Relaxed surfaces of Mo3Si4 (I4/mmm)

Miller indices refer to the conventional cell with roughly a = 3.2 Å, c = 19.1 Å. A slab's termination, or an adsorbate's site, needn't be the most stable one. Unless it was free, the lattice is the bulk crystal's, which may come from another functional.

A (001) slab (6 Mo and 8 Si atoms), relaxed in r2SCAN with the first 6 atoms held:
14
Lattice="3.1838 0 0 0 3.1838 0 0 0 32.1143" pbc="T T F"
Mo 0 0 12.482
Mo 1.592 1.592 14.15
Si 0 0 15.376
Si 1.592 1.592 16.739
Mo 0 0 18.04
Si 1.592 1.592 19.342
Si 0 0 7.421
Mo 1.592 1.592 8.633
Si 0 0 9.921
Si 1.592 1.592 11.241
Si 0 0 20.72
Mo 1.592 1.592 21.956
Mo 0 0 23.656
Si 1.592 1.592 24.705

A (110) slab (15 Mo and 20 Si atoms), relaxed in r2SCAN:
35
Lattice="4.5026 0 0 -2.2513 9.4487 0 0 0 23.5851" pbc="T T F"
Si 0 2.709 7.205
Si 2.251 6.74 7.205
Mo 0 0 7.341
Si 2.251 1.34 7.303
Si 0 8.108 7.303
Mo 2.251 4.001 7.429
Mo 0 5.448 7.429
Mo 2.251 0 9.545
Si 0 1.295 9.488
Si 2.251 2.63 9.54
Si 0 6.819 9.54
Si 2.251 8.154 9.488
Mo 0 3.898 9.572
Mo 2.252 5.551 9.572
Mo 0 0 11.793
Si 2.251 1.293 11.793
Si 0 2.634 11.793
Mo 2.251 3.892 11.793
Mo 0 5.556 11.793
Si 2.252 6.815 11.793
Si 0 8.156 11.793
Mo 2.251 0 14.04
Si 2.251 2.63 14.045
Mo 0 3.898 14.013
Mo 2.252 5.551 14.013
Si 0 6.819 14.045
Si 0 1.295 14.097
Si 2.251 8.154 14.097
Mo 0 0 16.244
Mo 2.251 4.001 16.156
Mo 0 5.448 16.156
Si 2.251 1.34 16.282
Si 0 8.108 16.282
Si 0 2.709 16.381
Si 2.251 6.74 16.381

A (112) slab (30 Mo and 40 Si atoms), relaxed in r2SCAN:
70
Lattice="4.5026 0 0 0 19.4263 0 0 0 25.5299" pbc="T T F"
Mo 0 0.155 7.406
Si 2.251 1.301 7.652
Si 0 2.632 7.879
Si 2.251 11.079 7.862
Si 0 12.52 7.853
Mo 2.251 3.862 8.354
Mo 2.251 13.588 8.388
Mo 0 5.251 8.7
Mo 0 15.018 8.695
Si 2.251 6.566 8.761
Si 2.251 16.271 8.77
Si 0 7.863 9.143
Si 0 17.663 9.065
Mo 2.251 9.194 9.481
Mo 2.251 18.938 9.503
Si 0 10.435 9.596
Si 0 0.767 9.767
Si 2.251 2.028 10.101
Si 2.251 11.758 10.167
Mo 0 3.28 10.434
Mo 0 12.999 10.428
Mo 2.251 4.861 10.805
Mo 2.251 14.582 10.815
Si 0 6.114 11.056
Si 0 15.85 11.061
Si 2.251 7.394 11.335
Si 2.251 17.13 11.335
Mo 0 8.66 11.649
Mo 0 18.376 11.665
Si 2.251 9.905 11.931
Si 2.251 0.204 11.954
Si 0 1.514 12.288
Si 0 11.212 12.251
Mo 2.251 2.746 12.574
Mo 2.251 12.462 12.586
Mo 0 14.069 12.944
Mo 0 4.358 12.956
Si 2.251 5.59 13.242
Si 2.251 15.319 13.279
Si 0 6.9 13.576
Si 0 16.626 13.599
Mo 2.251 8.155 13.865
Mo 2.251 17.871 13.881
Si 0 9.4 14.195
Si 0 19.136 14.195
Si 2.251 0.99 14.474
Si 2.251 10.68 14.469
Mo 0 2.243 14.725
Mo 0 11.948 14.715
Mo 2.251 3.824 15.096
Mo 2.251 13.532 15.102
Si 0 5.076 15.429
Si 0 14.773 15.363
Si 2.251 6.337 15.763
Si 2.251 16.096 15.934
Mo 0 7.592 16.027
Mo 0 17.337 16.049
Si 2.251 18.668 16.387
Si 2.251 8.868 16.465
Si 0 0.539 16.769
Mo 2.251 1.853 16.83
Si 0 10.259 16.76
Mo 2.251 11.512 16.835
Mo 0 12.942 17.142
Mo 0 3.242 17.176
Si 2.251 4.473 17.651
Si 2.251 14.01 17.677
Si 0 15.452 17.668
Si 0 5.803 17.878
Mo 2.251 6.949 18.124

A (103) slab (12 Mo and 16 Si atoms), relaxed in r2SCAN:
28
Lattice="3.1838 0 0 -1.5919 10.587 0 0 0 25.5085" pbc="T T F"
Si 1.592 3.899 7.438
Si 0 8.159 7.809
Mo 0 2.028 8.241
Mo 1.592 6.297 8.545
Mo 0 10.537 8.865
Si 0 4.433 9.295
Si 1.592 8.703 9.657
Si 1.592 2.504 10.131
Si 0 6.754 10.464
Mo 0 0.617 10.98
Mo 1.592 4.85 11.35
Mo 0 9.051 11.694
Si 0 2.962 12.167
Si 1.592 7.203 12.528
Si 1.592 1.045 12.981
Si 0 5.286 13.342
Mo 1.592 9.784 13.814
Mo 1.592 3.398 14.159
Mo 0 7.632 14.529
Si 0 1.494 15.045
Si 1.592 5.744 15.378
Si 0 10.132 15.852
Si 0 3.815 16.214
Mo 1.592 8.298 16.643
Mo 1.592 1.951 16.964
Mo 0 6.22 17.267
Si 0 0.09 17.7
Si 1.592 4.35 18.071
